Relaxed structures: amorphous Si60H40 at 1.896 g/cm³

A learned potential made each cell by melting and quenching, and DFT then relaxed it at 0 K.

A cell of the glass, at a fixed density (56 H and 84 Si atoms), relaxed in r2SCAN+rVV10:
140
Lattice="12.8374 0 0 0 12.8374 0 0 0 12.8374" pbc="T T T"
Si 11.759 5.709 0.009
H 5.32 4.744 0.126
Si 4.122 1.066 0.237
Si 8.902 11.853 0.24
Si 5.51 8.686 0.366
H 0.746 0.055 0.536
Si 9.42 2.819 0.692
Si 7.939 1.041 0.797
Si 7.471 10.067 0.777
Si 3.601 9.981 0.941
H 11.686 5.574 1.499
Si 8.303 6.726 1.517
Si 11.056 9.404 1.457
Si 3.553 2.977 1.734
H 3.153 6.058 1.72
Si 1.323 3.716 1.793
Si 0.284 8.209 1.801
Si 10.714 11.664 1.806
Si 4.314 12.016 1.758
Si 12.781 12.711 1.761
Si 5.975 6.945 1.89
Si 8.887 8.832 2.209
Si 4.301 5.28 2.289
H 8.824 5.581 2.304
H 12.569 1.217 2.359
H 1.334 5.091 2.351
Si 6.38 11.297 2.408
H 0.095 6.963 2.587
H 0.488 2.923 2.737
Si 2.133 9.417 2.658
Si 7.472 0.365 3.023
Si 9.369 3.351 2.977
H 10.359 4.423 3.321
Si 1.161 11.474 3.304
H 6.562 4.957 3.468
H 10.569 7.311 3.671
Si 3.178 12.509 3.722
Si 3.798 1.864 3.758
Si 7.42 9.767 3.885
Si 5.81 8.083 3.999
Si 6.1 1.824 4.12
Si 7.314 3.835 4.09
Si 10.488 12.115 4.117
H 11.611 2.281 4.322
H 8.693 5.956 4.329
H 12.809 8.093 4.331
Si 10.26 1.666 4.353
Si 3.617 9.011 4.493
Si 3.751 5.232 4.609
H 2.291 5.598 4.601
H 0.675 1.645 4.809
Si 9.801 6.795 4.833
Si 8.311 11.772 4.787
H 6.246 7.077 5.016
Si 12.481 11.149 5.056
H 12.609 5.537 5.375
H 6.221 1.355 5.535
H 9.119 7.92 5.523
H 2.966 8.149 5.532
Si 3.915 11.179 5.475
Si 3.614 3.111 5.637
Si 12.522 8.807 5.6
H 5.359 11.406 5.788
H 11.095 8.538 5.923
Si 11.313 5.558 6.13
H 10.869 4.142 6.189
Si 0.345 1.814 6.255
Si 9.149 2.102 6.426
Si 7.789 4.08 6.385
H 11.8 2.24 6.517
H 5.368 9.232 6.62
H 8.726 5.21 6.662
Si 4.448 6.1 6.651
Si 8.107 0.054 6.863
Si 0.36 12.375 6.887
Si 1.824 3.435 7.057
Si 2.414 11.441 7.337
Si 0.782 7.649 7.43
H 10.113 2.261 7.55
Si 5.487 8.023 7.469
H 9.482 8.308 7.5
Si 4.786 2.563 7.623
Si 2.316 5.797 7.612
H 6.938 7.725 7.615
Si 5.862 4.574 7.743
H 8.932 12.113 7.847
H 12.658 3.695 7.944
H 11.213 10.153 7.97
Si 6.277 0.805 8.085
H 4.895 10.8 8.1
Si 11.765 6.429 8.295
Si 1.501 9.594 8.472
Si 12.381 10.896 8.544
Si 9.745 7.548 8.751
H 4.926 8.326 8.811
Si 2.787 2.359 8.921
H 8.476 4.258 8.874
H 8.691 6.5 8.871
Si 5.029 11.975 9.007
Si 2.907 0.041 9.236
H 11.403 1.471 9.279
Si 12.426 4.342 9.274
H 9.283 10.429 9.806
Si 8.764 3.268 9.943
Si 2.956 5.637 9.904
Si 5.369 5.26 9.97
Si 7.378 1.389 10.066
Si 10.976 2.672 10.064
H 4.069 9.597 10.232
H 8.409 0.335 10.292
H 5.99 6.589 10.285
Si 1.591 3.838 10.471
Si 9.482 9.1 10.473
Si 2.616 9.381 10.468
H 6.287 9.612 10.493
H 10.719 12.322 10.584
Si 11.867 11.397 10.728
Si 6.06 11.035 10.826
H 7.365 11.656 11.122
H 9.388 7.02 11.2
H 8.22 8.825 11.211
H 0.133 12.212 11.274
Si 2.261 7.308 11.383
Si 2.471 0.169 11.559
H 1.284 1.066 11.659
H 9.481 11.83 11.723
H 5.384 8.103 11.839
Si 6.072 4.05 11.879
Si 11.34 9.378 11.886
Si 8.37 4.232 12.001
H 5.203 11.204 12.036
Si 6.179 1.705 12.127
Si 2.131 10.788 12.205
Si 11.387 2.295 12.336
Si 0.121 7.656 12.328
Si 9.483 6.156 12.391
H 11.696 0.856 12.528
Si 0.33 3.782 12.521
H 3.109 7.112 12.602
H 0.798 10.525 12.817

A cell of the glass, at a fixed density (56 H and 84 Si atoms), relaxed in r2SCAN+rVV10:
140
Lattice="12.8374 0 0 0 12.8374 0 0 0 12.8374" pbc="T T T"
H 9.818 5.804 0.054
Si 3.141 1.595 0.187
Si 5.014 5.552 0.163
Si 1.757 7.107 0.248
H 12.37 5.154 0.387
Si 7.955 8.413 0.406
Si 4.907 0.133 0.48
Si 4.717 9.269 0.538
H 3.683 2.907 0.647
H 1.053 3.33 0.584
H 0.385 7.155 0.837
Si 7.03 4.895 1.082
Si 12.313 0.573 1.207
H 9.404 12.236 1.275
Si 12.729 11.127 1.418
Si 11.067 9.552 1.607
Si 3.268 5.971 1.669
Si 1.679 0.893 1.809
Si 10.652 2.122 1.783
Si 6.812 2.764 1.834
H 2.648 4.665 2.048
H 9.877 10.342 2.034
H 2.215 12.395 2.189
H 5.237 3.027 2.365
H 12.325 4.812 2.536
H 9.563 1.481 2.573
H 0.77 10.899 2.602
H 10.994 6.639 2.689
Si 7.566 8.185 2.695
Si 5.103 0 2.83
Si 5.31 8.882 2.793
H 7.534 10.934 2.994
H 10.715 12.424 3.033
H 7.416 2.316 3.105
Si 7.594 5.904 3.067
Si 11.355 3.883 3.156
H 8.18 0.357 3.335
Si 11.181 7.986 3.283
H 4.02 12 3.415
Si 2.28 2.146 3.623
Si 4.631 2.168 3.645
Si 4.11 7.007 3.571
H 1.61 3.466 3.685
H 5.124 10.033 3.719
Si 7.142 12.192 3.684
H 11.644 10.361 3.95
Si 9.385 4.761 4.074
H 9.295 10.271 4.101
H 12.355 7.972 4.2
Si 9.197 8.796 4.204
H 12.031 3.259 4.332
Si 11.15 11.726 4.259
H 8.723 3.478 4.433
H 3.043 7.416 4.53
Si 5.806 5.686 4.566
H 2.561 4.915 5.069
H 3.027 9.648 5.307
H 10.398 2.042 5.364
H 9.707 5.439 5.363
H 4.84 0.346 5.46
Si 5.269 3.556 5.458
Si 1.87 0.948 5.613
H 6.399 8.772 5.656
Si 12.659 12.718 5.708
H 6.231 6.457 5.777
Si 7.294 11.856 5.992
Si 9.607 11.922 5.974
H 8.252 2.964 6.23
H 0.502 9.683 6.181
Si 3.167 4.277 6.28
Si 10.775 1.058 6.418
Si 3.745 10.365 6.398
Si 3.767 12.661 6.371
H 10.269 7.15 6.493
Si 9.374 8.333 6.459
H 0.197 3.295 6.606
Si 6.05 9.892 6.575
H 12.319 5.29 6.66
Si 1.538 2.766 6.971
Si 6.972 2.876 6.988
H 3.707 7.211 7.041
Si 12.67 10.755 6.983
H 8.056 8.055 7.077
Si 10.416 10.277 7.351
H 7.492 5.767 7.464
Si 6.911 0.637 7.691
Si 3.407 5.972 7.825
Si 12.22 5.559 8.12
H 11.571 6.889 8.222
H 1.521 2.473 8.43
H 4.122 3.049 8.432
H 9.664 7.523 8.368
Si 4.794 0.135 8.463
Si 7.096 4.729 8.473
Si 10.561 1.814 8.569
Si 3.004 9.98 8.597
H 3.034 8.517 8.762
Si 6.183 9.424 8.865
Si 0.904 10.793 9.014
Si 1.435 6.191 9.11
H 1.143 7.656 9.196
Si 8.687 0.54 9.279
Si 10.774 4.085 9.288
Si 5.092 5.482 9.346
Si 9.56 11.156 9.322
Si 4.382 2.127 9.578
Si 4.739 11.021 9.745
Si 9.381 7.523 9.816
Si 8.804 5.223 10.044
H 5.764 2.316 10.101
Si 5.387 7.614 10.076
Si 8.115 9.539 10.062
Si 11.982 0.952 10.266
H 3.93 7.786 10.349
Si 1.149 12.559 10.519
H 1.574 2.752 10.606
Si 2.529 1.629 10.814
Si 12.626 9.714 10.751
Si 11.435 7.678 10.931
H 10.99 0.156 11.037
H 12.09 6.343 11.057
H 2.921 9.008 11.081
Si 11.753 3.081 11.164
Si 4.072 4.436 11.172
Si 1.997 5.552 11.313
Si 10.586 10.662 11.35
Si 8.534 1.094 11.602
H 5.924 2.804 12.057
Si 5.318 11.079 12.07
Si 7.559 10.451 12.186
Si 5.956 7.582 12.336
Si 1.084 10.884 12.294
Si 0.411 4.25 12.433
Si 8.809 4.814 12.383
Si 9.888 2.775 12.499
Si 2.602 9.174 12.527
H 12.471 0.805 12.579
Si 10.173 8.634 12.561
Si 6.553 1.607 12.7
Si 9.218 12.007 12.655

A cell of the glass, at a fixed density (56 H and 84 Si atoms), relaxed in r2SCAN+rVV10:
140
Lattice="12.8374 0 0 0 12.8374 0 0 0 12.8374" pbc="T T T"
Si 1.677 6.514 0.374
H 6.526 10.105 0.514
Si 9.599 5.233 0.58
Si 5.81 1.781 0.698
H 7.681 11.985 0.677
H 3.736 4.159 0.754
H 11.476 7.312 0.754
Si 11.075 10.481 1.109
Si 3.611 1.144 1.154
H 4.663 8.039 1.162
Si 0.456 9.857 1.202
H 10.761 11.936 1.181
H 8.217 9.965 1.328
Si 12.741 7.613 1.477
H 4.135 10.849 1.543
Si 7.408 0.303 1.566
Si 6.413 3.86 1.647
Si 3.165 5.237 1.598
H 10.569 1.143 1.755
H 0.031 2.039 2.046
H 2.839 2.105 1.983
Si 12.574 3.504 2.015
Si 9.035 7.044 2.106
Si 9.321 9.369 2.126
Si 8.709 3.757 2.205
Si 9.246 1.494 2.34
Si 4.552 6.955 2.293
Si 4.05 12.079 2.385
H 5.521 4.085 2.827
H 5.892 9.862 2.76
H 11.451 3.75 2.959
Si 6.808 6.98 3.037
Si 1.604 4.474 3.098
Si 1.625 9.933 3.253
Si 6.048 12.687 3.368
H 11.692 12.441 3.631
Si 12.188 7.433 3.721
Si 2.981 8.062 3.684
H 5.732 1.199 3.936
Si 6.441 9.115 3.931
H 1.501 0.081 4.042
Si 2.542 11.851 4.098
H 6.822 6.011 4.17
Si 10.097 6.581 4.176
H 3.321 2.038 4.344
Si 1.333 6.463 4.313
Si 8.62 9.824 4.306
Si 9.451 4.377 4.395
H 6.541 11.84 4.483
H 12.002 2.398 4.614
Si 9.168 1.207 4.687
Si 12.657 9.513 4.659
Si 2.287 3.018 4.771
Si 11.483 11.54 4.808
H 7.856 1.795 5.092
H 1.052 2.345 5.217
H 8.202 4.437 5.204
Si 4.638 8.463 5.287
Si 9.241 11.815 5.335
Si 10.821 2.725 5.446
H 4.305 5.12 5.445
H 4.98 7.072 5.697
Si 9.422 8.155 5.777
H 5.038 12.127 5.909
H 12.317 12.347 5.906
Si 3.618 11.782 6.192
Si 3.199 4.542 6.274
H 6.882 10.437 6.544
H 7.167 5.967 6.598
Si 1.61 6.229 6.585
H 6.532 8.246 6.942
Si 2.289 0.596 7.011
H 6.152 0.921 6.987
Si 7.658 7.295 7.047
Si 0.173 9.633 6.97
H 4.938 2.325 7.13
Si 3.86 9.643 7.101
H 8.483 3.219 7.154
H 9.46 5.419 7.158
Si 7.917 11.293 7.192
Si 0.601 11.954 7.227
Si 10.793 8.947 7.546
Si 11.515 3.379 7.67
Si 2.003 8.317 7.665
H 10.039 0.477 7.95
Si 4.157 3.299 7.941
Si 12.682 5.459 7.935
Si 9.33 4.156 7.953
Si 6.845 0.282 8.132
H 8.046 7.22 8.486
H 7.871 1.271 8.57
H 6.649 9.588 8.662
Si 9.292 10.345 8.77
Si 2.364 1.98 8.905
Si 11.432 7.22 8.934
Si 5.212 9.373 8.978
H 4.065 0.203 9.14
Si 5.65 4.765 9.067
Si 12.813 2.138 9.233
Si 10.277 12.448 9.159
Si 12.554 12.628 9.217
Si 4.884 7.017 9.29
H 2.285 10.998 9.304
H 2.36 4.231 9.42
H 10.256 6.519 9.559
Si 1.328 5.258 9.71
Si 2.578 7.215 9.659
Si 7.934 4.425 9.754
Si 5.317 12.704 9.9
H 2.733 1.641 10.312
Si 1.437 11.507 10.425
H 5.506 7.041 10.729
Si 12.188 8.273 10.94
Si 4.592 10.641 10.887
Si 9.769 0.963 10.996
Si 7.997 2.454 11.015
Si 8.435 10.009 10.964
H 11.183 11.013 11.038
Si 4.924 3.992 11.119
Si 5.794 1.795 11.229
H 8.224 11.48 11.216
H 2.153 12.567 11.17
H 3.456 4.052 11.333
Si 11.73 2.21 11.381
H 8.308 7.233 11.356
Si 8.145 5.775 11.651
H 12.183 7.014 11.735
Si 2.81 8.019 11.824
Si 1.157 9.642 11.796
Si 10.622 9.816 11.757
Si 0.791 4.824 11.918
Si 6.338 9.566 11.975
H 12.621 1.307 12.189
H 1.525 3.546 12.227
H 9.603 0.174 12.251
H 8.291 3.009 12.393
Si 5.11 7.565 12.35
H 2.876 0.937 12.713
Si 6.05 5.362 12.67
Si 11.622 4.141 12.795

A cell of the glass, at a fixed density (56 H and 84 Si atoms), relaxed in r2SCAN+rVV10:
140
Lattice="12.8374 0 0 0 12.8374 0 0 0 12.8374" pbc="T T T"
H 6.363 0.237 0.107
H 4.088 0.839 0.072
Si 1.308 2.315 0.069
Si 6.46 8.711 0.544
H 3.894 8.73 0.67
H 6.076 2.115 0.758
Si 5.429 6.565 0.843
Si 2.231 4.276 0.969
H 8.198 5.069 1.051
H 0.879 7.005 1.504
H 9.822 2.863 1.737
H 3.469 3.894 1.707
Si 6.878 4.943 1.747
Si 11.855 12.25 1.715
Si 1.034 0.721 1.767
H 4.314 6.741 1.816
Si 11.952 9.817 1.851
Si 6.69 2.522 2.047
Si 9.741 9.054 1.959
Si 8.588 11.094 2.137
H 11.746 3.429 2.241
Si 11.492 4.899 2.232
Si 2.473 11.787 2.196
Si 0.853 5.705 2.252
Si 6.397 10.283 2.297
Si 8.93 1.955 2.505
H 3.061 8.79 2.707
Si 4.754 11.926 2.792
H 1.041 1.66 2.919
Si 9.959 12.735 2.997
Si 5.651 1.078 3.604
Si 7.302 6.162 3.634
H 3.476 3.271 3.698
Si 9.174 7.597 3.725
Si 2.235 8.484 3.917
Si 0.183 9.667 3.907
H 11.998 1.815 4.012
H 4.27 6.941 4.046
H 0.809 3.571 4.093
Si 10.328 5.576 4.156
Si 1.8 6.253 4.323
Si 1.636 11.492 4.432
Si 6.332 9.385 4.452
Si 3.994 2.288 4.694
H 2.936 5.359 4.662
Si 5.573 7.203 4.692
Si 0.258 2.399 4.841
Si 8.59 2.398 4.774
Si 8.333 4.653 5.028
Si 4.793 11.014 4.99
Si 2.03 0.946 5.28
Si 10.436 12.467 5.253
H 11.726 11.754 5.432
Si 7.136 0.473 5.462
Si 8.432 8.988 5.561
Si 2.914 9.879 5.648
Si 12.291 8.769 5.948
Si 8.504 11.431 6.008
Si 11.42 5.323 6.159
Si 0.432 6.655 6.154
Si 10.147 1.671 6.341
Si 5.067 3.696 6.427
H 7.575 8.174 6.517
H 2.007 3.88 6.551
H 4.283 0.813 6.729
Si 11.919 3.124 6.681
Si 5.741 6.058 6.721
Si 5.228 12.498 6.69
H 2.113 0.782 6.756
H 0.295 9.654 6.817
H 0.489 12.068 6.802
Si 10.245 8.617 7.103
Si 7.937 5.214 7.275
Si 8.283 1.065 7.599
Si 3.067 3.767 7.606
Si 6.942 3.077 7.835
Si 10.057 6.325 7.759
Si 3.275 9.296 7.947
H 12.628 3.005 7.981
H 11.495 0.204 8.057
Si 12.813 12.339 8.163
H 2.862 2.472 8.278
Si 0.86 6.703 8.43
Si 4.436 7.189 8.368
Si 8.503 11.629 8.372
H 6.826 9.093 8.489
Si 4.599 11.184 8.557
H 10.06 3.191 8.694
Si 2.809 5.6 9.004
Si 10.148 9.943 9.062
Si 1.318 8.809 9.244
Si 6.691 10.404 9.198
H 4.357 1.223 9.379
Si 12.461 10.42 9.389
H 1.237 2.166 9.481
Si 11.702 6.085 9.486
Si 1.33 0.691 9.604
H 5.286 7.47 9.571
Si 3.581 0.035 9.823
H 11.872 4.629 9.78
Si 5.995 3.215 9.941
H 4.606 3.754 9.913
H 8.291 7.447 9.91
H 9.546 1.247 10
Si 10.283 2.536 10.013
H 11.734 2.275 10.169
H 9.471 5.238 10.295
H 2.932 5.243 10.442
Si 9.27 8.334 10.609
H 6.84 12.77 10.598
H 5.93 1.927 10.672
H 6.865 10.132 10.651
H 0.677 0.383 10.911
H 4.183 9.412 11.142
H 6.965 5.949 11.347
Si 9.442 4.2 11.39
Si 7.162 4.476 11.452
H 1.45 6.478 11.496
Si 11.101 7.237 11.486
Si 1.485 7.962 11.487
Si 12.742 10.948 11.622
H 10.974 0.825 11.837
H 2.285 1.933 11.848
Si 7.437 0.166 11.939
H 8.139 1.477 11.939
Si 3.838 12.453 12.094
H 0.008 2.579 12.238
H 5.785 9.294 12.202
H 12.255 4.712 12.311
Si 3.226 9.166 12.257
H 4.983 11.52 12.294
H 4.796 6.275 12.358
Si 11.044 12.293 12.413
H 6.436 3.986 12.65
H 2.688 5.066 12.63
Si 12.461 8.843 12.551
Si 8.641 9.073 12.692
Si 8.905 11.387 12.674
Si 10.958 5.291 12.803
Si 2.059 11.109 12.77

A cell of the glass, at a fixed density (56 H and 84 Si atoms), relaxed in r2SCAN+rVV10:
140
Lattice="12.8374 0 0 0 12.8374 0 0 0 12.8374" pbc="T T T"
Si 4.796 9.767 0.005
Si 2.047 3.136 0.145
Si 6.948 12.732 0.052
Si 4.387 3.277 0.419
Si 12.395 10.498 0.419
H 8.175 0.628 0.491
Si 9.369 5.823 0.473
Si 11.74 8.335 0.827
H 9.554 11.539 0.803
H 1.614 6.136 1.104
Si 3.098 6.183 1.198
H 1.173 3.238 1.337
Si 7.768 8.895 1.309
H 12.752 0.46 1.398
Si 6.485 10.844 1.377
Si 4.112 8.195 1.592
H 12.819 7.737 1.669
H 4.753 3.523 1.836
H 12.794 10.964 1.786
Si 7.721 3.432 1.938
Si 2.862 11.884 1.936
H 5.399 1.213 2.269
H 12.36 5.15 2.293
Si 9.84 8.542 2.315
Si 0.94 0.252 2.449
H 3.48 5.331 2.361
H 4.011 12.698 2.442
Si 6.228 7.552 2.513
H 10.429 1.718 2.574
H 1.472 1.591 2.81
Si 9.478 6.31 2.772
Si 3.001 9.754 2.914
Si 9.822 3.025 2.966
Si 7.29 5.501 2.965
H 8.559 0.052 3.055
Si 6.336 1.995 3.113
Si 11.236 4.867 3.236
H 1.47 4.222 3.272
H 12.693 7.036 3.658
Si 6.355 11.215 3.817
H 3.203 2.703 3.928
H 5.54 2.893 3.981
H 10.373 11.141 4.136
Si 7.579 0.349 4.163
H 6.851 5.131 4.344
Si 9.844 9.767 4.329
H 12.561 1.511 4.411
Si 2.131 3.592 4.449
Si 1.246 9.787 4.44
Si 0.424 11.963 4.398
H 3.785 6.244 4.533
Si 4.612 9.873 4.596
Si 6.152 8.144 4.772
Si 0.06 7.839 4.895
H 11.948 12.14 5.051
H 10.412 0.283 5.204
Si 7.666 9.833 5.191
H 1.429 12.673 5.248
Si 9.529 3.124 5.3
Si 0.281 2.492 5.381
Si 11.614 4.212 5.477
Si 3.059 5.443 5.564
H 4.424 2.246 5.679
H 8.355 3.957 5.662
H 5.932 7.019 5.728
Si 9.203 0.901 5.818
H 8.478 6.051 5.837
Si 10.863 8.417 5.886
Si 2.912 10.105 6.113
H 6.594 3.042 6.425
H 2.981 0.506 6.548
Si 1.38 6.791 6.473
H 4.049 5.059 6.607
Si 9.228 6.965 6.735
Si 5.419 2.194 6.774
H 0.508 11.056 6.788
Si 3.657 12.093 7.003
H 0.035 0.092 7.333
Si 12.624 5.328 7.316
Si 7.379 10.899 7.371
Si 5.947 0.008 7.491
Si 0.251 1.551 7.51
Si 2.195 8.611 7.725
H 6.519 8.238 7.955
Si 11.173 9.416 7.969
Si 0.487 10.181 7.993
Si 9.519 0.588 8.106
H 1.548 1.757 8.192
Si 10.642 5.969 8.261
H 6.041 5.192 8.426
Si 9.589 11.114 8.405
Si 7.813 7.701 8.464
Si 4.555 2.976 8.779
Si 11.222 1.976 8.893
H 4.099 4.387 8.867
Si 7.473 0.716 9.185
H 3.38 2.149 9.174
Si 4.293 12.159 9.165
H 1.787 3.501 9.343
Si 0.851 4.636 9.291
Si 10.108 3.991 9.372
Si 6.947 5.786 9.45
H 3.628 6.542 9.379
Si 5.97 10.572 9.395
H 1.678 5.86 9.473
H 1.46 12.697 9.516
Si 10.917 7.775 9.692
Si 3.214 7.941 9.699
Si 0.565 11.556 9.819
H 12.033 12.109 10.026
Si 6.333 2.428 10.196
H 11.471 1.489 10.283
H 0.976 1.955 10.35
Si 8.009 3.992 10.444
Si 8.854 8.47 10.45
H 10.822 4.56 10.748
Si 5.143 8.821 10.706
Si 9.318 10.723 10.681
Si 7.351 11.862 10.766
H 3.425 5.14 11.048
Si 3.675 0.3 11.189
Si 12.355 4.909 11.208
Si 5.997 6.735 11.332
Si 1.594 8.156 11.342
Si 1.627 1.366 11.537
Si 12.274 7.27 11.551
Si 1.27 10.425 11.703
H 0.65 0.395 12.103
H 1.699 4.337 12.142
H 10.748 0.216 12.192
Si 5.422 1.508 12.152
Si 4.319 5.355 12.216
H 12.256 3.908 12.303
Si 7.968 7.435 12.338
Si 10.514 11.612 12.497
H 9.808 2.765 12.582
H 2.25 7.829 12.641
Si 3.194 11.372 12.567
Si 8.664 3.727 12.679
H 10.733 5.952 12.741

A cell of the glass, at a fixed density (56 H and 84 Si atoms), relaxed in r2SCAN+rVV10:
140
Lattice="12.8374 0 0 0 12.8374 0 0 0 12.8374" pbc="T T T"
H 1.471 8.254 0.177
Si 12.39 5.765 0.287
Si 8.811 11.06 0.508
Si 7.453 5.729 0.649
H 3.221 1.319 0.809
H 5.959 1.82 0.831
Si 4.208 8.082 0.824
H 0.819 1.823 0.864
Si 4.648 10.362 0.908
Si 11.114 4.009 1.011
Si 1.755 5.525 1.068
Si 11.621 7.79 1.414
Si 2.033 7.806 1.507
Si 6.746 11.053 1.626
Si 2.055 1.652 1.678
H 8.436 8.518 1.665
H 6.598 12.546 1.712
H 4.884 5.051 1.835
Si 5.615 6.596 1.909
H 3.67 10.862 1.923
Si 9.03 4.456 1.951
Si 10.416 0.944 2.065
Si 12.702 11.141 2.083
Si 6.272 2.01 2.276
Si 10.325 11.471 2.253
Si 1.886 3.781 2.607
Si 9.525 8.136 2.623
Si 8.571 2.263 2.762
Si 0.387 8.928 2.751
H 4.076 12.691 2.912
Si 12.414 3.735 2.994
Si 1.003 0.123 3.073
Si 5.44 4.053 3.052
Si 12.063 1.548 3.587
Si 8.921 6.102 3.638
Si 4.991 0.681 3.74
Si 9.378 10.137 3.926
Si 7.085 10.464 3.861
Si 5.136 6.928 4.142
H 3.4 10.943 4.161
Si 3.443 3.911 4.325
H 1.777 12.508 4.259
Si 6.82 5.379 4.405
H 12.094 11.738 4.356
Si 12.228 4.992 4.933
Si 5.652 8.966 4.937
Si 9.078 2.244 5.075
Si 0.282 8.645 5.055
Si 6.431 12.335 5.102
Si 3.298 6.007 5.28
Si 3.914 1.909 5.418
Si 3.755 10.255 5.436
H 9.158 3.683 5.451
Si 10.316 6.239 5.498
Si 1.039 6.518 5.503
Si 11.178 1.534 5.719
Si 11.697 12.091 5.759
Si 10.037 10.489 6.129
Si 11.091 8.376 6.209
Si 7.672 0.961 6.393
Si 1.7 9.872 6.426
Si 6.807 4.454 6.516
Si 12.235 3.41 6.649
H 9.667 5.642 6.702
H 8.183 8.319 6.711
Si 5.77 2.381 6.838
Si 5.032 11.594 6.821
Si 2.323 0.982 6.916
Si 6.701 8.262 6.915
Si 0.842 11.985 6.913
H 0.921 6.459 7.003
H 8.162 4.277 7.105
Si 3.731 6.41 7.546
Si 8.85 12.054 7.539
H 11.336 4.087 7.629
H 11.616 7.999 7.556
H 1.775 9.135 7.716
Si 5.995 6.205 7.79
H 3.378 7.835 7.765
Si 1.13 2.655 7.971
Si 5.905 9.996 8.224
H 10.095 12.592 8.156
H 2.849 5.58 8.401
Si 3.69 12.648 8.396
H 1.986 3.712 8.576
H 2.984 11.406 8.84
H 8.187 2.486 8.857
Si 10.245 2.145 8.97
Si 5.178 2.89 9.029
H 10.543 9.538 8.995
H 4.33 4.113 9.062
H 4.785 9.521 9.081
Si 0.086 12.133 9.109
H 12.465 8.616 9.17
Si 7.744 10.917 9.219
H 11.725 11.265 9.279
Si 12.498 1.573 9.436
H 10.242 3.575 9.482
Si 7.147 5.555 9.677
H 10.314 6.188 9.679
Si 9.263 9.224 9.679
Si 7.313 3.292 9.776
H 6.717 8.329 9.778
H 12.018 4.993 9.99
Si 9.023 6.871 9.966
H 1.122 11.621 10.048
Si 4.259 1.161 10.19
H 7.487 11.769 10.417
H 3.594 7.215 10.459
Si 0.138 8.109 10.466
H 1.55 8.566 10.59
H 1.467 5.261 10.683
Si 0.093 5.82 10.824
H 5.103 11.258 10.755
H 3.005 1.605 10.85
H 10.219 12.549 10.948
Si 9.732 1.131 11.005
H 3.161 9.87 11.022
H 5.243 0.696 11.206
H 7.516 2.992 11.219
Si 6.492 8.374 11.248
H 8.296 1.01 11.384
Si 0.301 1.829 11.648
Si 4.556 7.159 11.595
H 6.436 9.806 11.647
Si 3.935 10.99 11.617
Si 5.917 5.282 11.709
H 3.093 12.209 11.681
H 1.013 3.129 11.849
H 5.218 3.964 11.838
H 1.249 0.717 11.915
Si 9.58 9.386 11.973
H 12.171 12.145 11.954
Si 8.43 7.4 12.164
H 1.456 10.947 12.209
Si 11.816 9.055 12.268
Si 0.049 11.047 12.646
H 8.675 12.336 12.608
Si 11.064 1.874 12.814
H 2.694 5.335 12.751
